Relaxed structures from a DFT study of one Bi atom on free-standing monolayer 1H-MoS2 with Re in place of one Mo

They can include metastable forms and reference structures, such as a clean host or a free molecule. Learned potentials proposed many of the starting structures, and made any amorphous part.

A slab (BiMo26ReS54), relaxed in r2SCAN+rVV10:
82
Lattice="14.2758 8.2421 0 -14.2758 8.2421 0 0 0 17" pbc="T T F"
S -0.003 1.839 5.724
S 3.174 1.832 5.743
S -3.18 1.855 5.721
S 9.511 7.324 5.728
S 7.928 10.076 5.749
S -3.176 12.817 5.73
S 0.016 12.803 5.724
S 1.591 15.561 5.725
S -7.933 4.58 5.754
S -4.763 4.586 5.752
S -1.588 4.578 5.752
S 1.586 4.577 5.75
S 4.762 4.58 5.752
S 7.936 4.581 5.753
S -9.518 7.326 5.75
S -6.347 7.33 5.757
S -3.175 7.326 5.755
S 0 7.323 5.755
S 3.174 7.322 5.757
S 6.345 7.326 5.753
S 12.72 7.343 5.759
S -7.928 10.075 5.752
S -4.757 10.074 5.754
S -1.585 10.07 5.75
S 1.59 10.066 5.753
S 4.757 10.071 5.755
S 3.17 12.819 5.752
Re 0.047 0.028 7.251
Mo -1.595 2.732 7.295
Mo 1.577 2.739 7.296
Mo 4.76 2.747 7.306
Mo -4.757 2.75 7.302
Mo -9.521 5.496 7.309
Mo -6.349 5.497 7.312
Mo -3.174 5.492 7.31
Mo 0 5.489 7.309
Mo 3.174 5.487 7.31
Mo 6.349 5.495 7.309
Mo 9.532 5.503 7.3
Mo -11.114 8.238 7.296
Mo -7.936 8.246 7.311
Mo -4.759 8.244 7.312
Mo -1.586 8.239 7.31
Mo 1.587 8.237 7.312
Mo 4.76 8.24 7.312
Mo 7.939 8.241 7.302
Mo 11.085 8.273 7.267
Mo -6.342 10.992 7.31
Mo -3.169 10.997 7.304
Mo 0.003 10.989 7.304
Mo 3.17 10.989 7.311
Mo 6.342 10.99 7.309
Mo -1.569 13.706 7.271
Mo 1.57 13.736 7.296
S -0.007 1.784 8.843
S 1.543 15.587 8.841
S 3.168 1.828 8.858
S -4.76 4.577 8.865
S -1.587 4.561 8.86
S 1.582 4.564 8.862
S 4.762 4.576 8.866
S 7.946 4.587 8.862
S -9.531 7.329 8.862
S -6.349 7.33 8.868
S -3.172 7.325 8.868
S -0.001 7.321 8.867
S 3.174 7.32 8.868
S 6.355 7.327 8.864
S 9.544 7.341 8.854
S 12.706 7.339 8.881
S -7.932 10.078 8.866
S -4.753 10.081 8.865
S -1.585 10.075 8.863
S 1.585 10.072 8.866
S 4.758 10.073 8.868
S 7.933 10.073 8.862
S 11.1 10.06 8.862
S -3.147 12.837 8.856
S -0.012 12.824 8.864
S 3.158 12.829 8.861
S 6.34 12.822 8.867
Bi 12.875 7.475 11.279

A slab (BiMo26ReS54), relaxed in r2SCAN+rVV10:
82
Lattice="14.2758 8.2421 0 -14.2758 8.2421 0 0 0 17" pbc="T T F"
S -3.182 1.84 5.709
S 0 1.817 5.733
S 3.181 1.84 5.709
S -7.93 4.58 5.715
S -4.762 4.583 5.716
S -1.588 4.576 5.715
S 1.587 4.576 5.715
S 4.761 4.583 5.716
S 7.929 4.58 5.715
S -12.701 7.349 5.72
S -9.517 7.33 5.711
S -6.345 7.328 5.714
S -3.174 7.323 5.715
S -0.001 7.324 5.717
S 3.173 7.323 5.715
S 6.344 7.328 5.714
S 9.516 7.33 5.71
S 12.7 7.349 5.719
S -7.926 10.075 5.714
S -4.758 10.074 5.715
S -1.593 10.065 5.709
S 1.592 10.065 5.709
S 4.757 10.074 5.715
S 7.925 10.075 5.714
S -3.186 12.816 5.693
S 0 12.811 5.717
S 3.184 12.817 5.693
Mo -1.617 13.734 7.24
Mo 1.616 13.733 7.242
Mo -1.601 2.748 7.269
Mo 1.6 2.748 7.269
Mo -4.764 2.751 7.27
Mo 4.763 2.751 7.27
Mo -6.347 5.498 7.27
Mo -3.172 5.494 7.271
Mo 0 5.489 7.27
Mo 3.171 5.494 7.271
Mo 6.346 5.498 7.27
Mo -7.931 8.242 7.268
Mo -4.759 8.242 7.27
Mo -1.591 8.239 7.269
Mo 1.59 8.239 7.269
Mo 4.758 8.242 7.27
Mo 7.93 8.242 7.268
Mo -11.093 8.257 7.265
Mo 11.092 8.256 7.265
Mo -6.343 10.991 7.269
Mo -3.171 10.996 7.266
Mo 0 10.96 7.266
Mo 3.17 10.997 7.267
Mo 6.342 10.991 7.269
Mo -4.754 13.737 7.265
Mo 4.753 13.737 7.265
Re -0.001 16.481 7.262
S -3.181 1.835 8.827
S -0.001 1.809 8.802
S 3.18 1.835 8.827
S -7.935 4.581 8.822
S -4.762 4.583 8.825
S -1.588 4.575 8.826
S 1.587 4.575 8.826
S 4.761 4.583 8.825
S 7.934 4.581 8.822
S -9.519 7.329 8.822
S -6.347 7.329 8.825
S -3.174 7.324 8.826
S 0 7.324 8.822
S 3.173 7.324 8.826
S 6.346 7.329 8.825
S 9.518 7.329 8.822
S -7.926 10.074 8.824
S -4.755 10.078 8.824
S -1.59 10.067 8.825
S 1.589 10.067 8.825
S 4.754 10.078 8.824
S 7.925 10.074 8.824
S -3.164 12.828 8.822
S 0 12.815 8.806
S 3.163 12.827 8.823
S -1.578 15.569 8.794
S 1.577 15.57 8.795
Bi 0.007 12.722 11.307

A slab (BiMo26ReS54), relaxed in r2SCAN+rVV10:
82
Lattice="14.2758 8.2421 0 -14.2758 8.2421 0 0 0 17" pbc="T T F"
S -3.182 1.837 5.476
S -0.001 1.808 5.506
S 3.18 1.837 5.476
S -4.762 4.582 5.482
S -1.588 4.573 5.483
S 1.585 4.573 5.483
S 4.76 4.582 5.482
S 7.933 4.58 5.484
S -9.517 7.327 5.48
S -6.345 7.326 5.482
S -3.173 7.323 5.482
S -0.001 7.322 5.484
S 3.171 7.323 5.482
S 6.343 7.326 5.481
S 9.515 7.327 5.48
S 12.704 7.333 5.501
S -7.926 10.073 5.482
S -4.756 10.074 5.483
S -1.589 10.068 5.482
S 1.587 10.068 5.482
S 4.754 10.074 5.483
S 7.924 10.073 5.482
S -3.168 12.822 5.484
S -0.001 12.813 5.479
S 3.166 12.822 5.484
S 6.341 12.822 5.484
S 1.57 15.575 5.501
Mo -1.605 2.746 7.039
Mo 1.603 2.746 7.039
Mo 4.763 2.749 7.036
Mo -9.522 5.497 7.039
Mo -6.348 5.496 7.037
Mo -3.172 5.493 7.038
Mo -0.001 5.488 7.038
Mo 3.17 5.493 7.038
Mo 6.345 5.496 7.037
Mo 9.52 5.497 7.038
Mo -7.931 8.24 7.036
Mo -4.758 8.241 7.038
Mo -1.588 8.238 7.037
Mo 1.586 8.238 7.037
Mo 4.756 8.241 7.038
Mo 7.929 8.24 7.036
Mo -11.092 8.256 7.031
Mo 11.09 8.256 7.031
Mo -6.342 10.989 7.037
Mo -3.172 10.99 7.039
Mo -0.001 10.983 7.034
Mo 3.169 10.99 7.039
Mo 6.34 10.989 7.037
Mo 9.511 10.991 7.036
Mo -1.579 13.724 7.041
Mo 1.577 13.724 7.041
Re -0.001 16.475 7.043
S -0.001 1.811 8.577
S -7.934 4.579 8.591
S -4.763 4.582 8.592
S -1.588 4.574 8.594
S 1.586 4.574 8.594
S 4.76 4.582 8.592
S 7.932 4.579 8.591
S -12.702 7.335 8.577
S -9.519 7.329 8.592
S -6.346 7.326 8.593
S -3.173 7.323 8.593
S -0.001 7.322 8.591
S 3.171 7.323 8.593
S 6.344 7.326 8.593
S 9.517 7.329 8.592
S 12.7 7.335 8.577
S -11.093 10.077 8.597
S -7.926 10.073 8.591
S -4.757 10.074 8.593
S -1.588 10.068 8.593
S 1.586 10.068 8.593
S 4.755 10.073 8.593
S 7.924 10.073 8.591
S 11.091 10.077 8.597
S -3.17 12.822 8.596
S -0.001 12.81 8.6
S 3.168 12.822 8.596
Bi -0.002 14.734 11.524

A slab (BiMo26ReS54), relaxed in r2SCAN+rVV10:
82
Lattice="14.2758 8.2421 0 -14.2758 8.2421 0 0 0 17" pbc="T T F"
S 12.114 6.997 6.585
S -4.713 4.532 6.948
S 7.806 4.507 6.937
S -1.581 4.656 6.936
S 1.582 4.9 6.86
S -9.24 7.164 6.86
S 9.308 7.236 6.932
S -6.251 7.251 6.931
S -3.159 7.334 6.939
S 6.253 7.294 6.938
S -0.032 7.45 6.936
S 3.153 7.446 6.932
S -4.832 10.012 6.938
S 7.934 10.021 6.942
S -1.63 10.104 6.943
S 1.568 10.138 6.948
S 4.771 10.082 6.939
S -3.356 12.687 6.932
S 6.436 12.733 6.936
S 3.242 12.787 6.935
S 3.084 1.782 7.004
S 0.089 2.111 6.959
S 4.687 4.571 6.95
S -12.401 7.264 6.96
S -7.974 10.017 6.95
S 11.106 10.028 6.975
S -0.04 12.849 6.976
Re 1.427 0.824 8.503
Mo 4.727 2.73 8.506
Mo -1.611 2.859 8.503
Mo 1.606 3.267 8.505
Mo -6.281 5.433 8.505
Mo 9.36 5.405 8.504
Mo -3.154 5.515 8.505
Mo 6.256 5.465 8.506
Mo 3.146 5.648 8.506
Mo -0.011 5.651 8.505
Bi 13.513 7.802 8.497
Mo -10.643 8 8.505
Mo -7.811 8.144 8.506
Mo 10.853 8.116 8.502
Mo -4.741 8.199 8.506
Mo 7.813 8.191 8.504
Mo -1.612 8.296 8.505
Mo 1.564 8.329 8.505
Mo 4.73 8.279 8.505
Mo -6.415 10.929 8.506
Mo -3.276 10.915 8.505
Mo 6.378 10.941 8.505
Mo 9.523 10.941 8.504
Mo -0.04 11.02 8.504
Mo 3.199 10.996 8.505
Mo -1.822 13.586 8.502
Mo 1.672 13.66 8.503
Mo 4.89 13.65 8.505
S 3.083 1.781 10.006
S 0.088 2.108 10.047
S -12.405 7.264 10.047
S 11.107 10.026 10.03
S -0.04 12.851 10.03
S -4.713 4.531 10.061
S 7.807 4.508 10.074
S 4.687 4.571 10.061
S -1.581 4.654 10.073
S 9.31 7.237 10.075
S -6.251 7.25 10.08
S -3.158 7.333 10.072
S 6.254 7.295 10.073
S -0.032 7.45 10.074
S 3.153 7.446 10.08
S -7.974 10.017 10.061
S -4.831 10.012 10.073
S 7.936 10.022 10.066
S -1.629 10.105 10.067
S 1.567 10.139 10.061
S 4.771 10.083 10.071
S -3.354 12.689 10.076
S 6.436 12.733 10.074
S 3.241 12.788 10.073
S 1.581 4.899 10.151
S -9.242 7.163 10.15
S 12.119 7 10.415

A slab (BiMo26ReS54), relaxed in r2SCAN+rVV10:
82
Lattice="14.2758 8.2421 0 -14.2758 8.2421 0 0 0 17" pbc="T T F"
S -0.009 1.81 5.5
S 3.169 1.83 5.478
S -4.771 4.579 5.481
S -1.597 4.574 5.479
S 1.578 4.569 5.483
S 4.752 4.578 5.481
S 7.925 4.576 5.483
S -9.53 7.325 5.483
S -6.357 7.324 5.482
S -3.183 7.322 5.481
S -0.009 7.318 5.483
S 3.164 7.318 5.482
S 6.338 7.322 5.481
S 9.512 7.324 5.482
S 12.7 7.333 5.506
S -7.935 10.069 5.481
S -4.766 10.071 5.481
S -1.598 10.065 5.482
S 1.58 10.063 5.481
S 4.749 10.068 5.481
S 7.917 10.069 5.481
S 11.084 10.073 5.475
S -3.177 12.818 5.482
S -0.011 12.806 5.475
S 3.162 12.815 5.479
S 6.333 12.818 5.483
S 1.563 15.573 5.5
Re -0.002 -0.001 7.042
Mo -1.615 2.746 7.03
Mo 1.591 2.741 7.04
Mo 4.755 2.745 7.033
Mo -6.357 5.493 7.037
Mo -3.181 5.491 7.035
Mo -0.01 5.485 7.038
Mo 3.163 5.488 7.038
Mo 6.338 5.492 7.037
Mo 9.513 5.493 7.038
Mo -7.942 8.238 7.038
Mo -4.768 8.238 7.037
Mo -1.596 8.235 7.036
Mo 1.578 8.233 7.037
Mo 4.75 8.236 7.037
Mo 7.923 8.236 7.037
Mo -11.107 8.25 7.04
Mo 11.086 8.253 7.038
Mo -6.35 10.986 7.037
Mo -3.182 10.986 7.037
Mo -0.009 10.979 7.036
Mo 3.165 10.985 7.036
Mo 6.333 10.985 7.036
Mo 9.503 10.988 7.036
Mo -1.586 13.717 7.038
Mo 1.57 13.714 7.03
Mo 4.745 13.734 7.038
S -0.012 1.812 8.577
S 3.172 1.832 8.598
S -4.771 4.579 8.59
S -1.598 4.571 8.591
S 1.577 4.57 8.595
S 4.753 4.577 8.592
S 7.924 4.576 8.591
S -9.529 7.324 8.595
S -6.356 7.323 8.592
S -3.182 7.321 8.592
S -0.009 7.319 8.59
S 3.164 7.319 8.592
S 6.338 7.322 8.592
S 9.511 7.325 8.593
S 12.698 7.332 8.576
S -7.935 10.071 8.592
S -4.766 10.07 8.592
S -1.597 10.065 8.591
S 1.58 10.064 8.59
S 4.748 10.069 8.592
S 7.917 10.07 8.591
S 11.085 10.077 8.596
S -3.177 12.817 8.593
S -0.007 12.804 8.596
S 3.159 12.815 8.591
S 6.333 12.817 8.59
S 1.563 15.569 8.577
Bi 1.494 0.867 11.525
